Relaxed structures from a DFT study of the gas-phase reaction WF6 + SiH3OH → W(OSiH3)F5 + HF; second reactant: a molecular model of a lone silanol, in its smallest model, surface modeled: silica

They can include metastable forms and fragments. Learned potentials proposed many of the starting structures.

A free molecule (5 F, 3 H, 1 O, 1 Si and 1 W atoms, singlet), relaxed in ωB97X-D3(BJ):
11
pbc="F F F"
W -0.628 0.811 0.9
F -0.787 -0.666 2
F -0.521 2.346 -0.121
F 0.939 1.281 1.756
F -2.251 0.406 0.115
F -1.558 1.776 2.179
O 0.271 -0.167 -0.348
Si 0.992 -1.236 -1.411
H 1.554 -2.342 -0.607
H 2.05 -0.495 -2.131
H -0.061 -1.714 -2.333
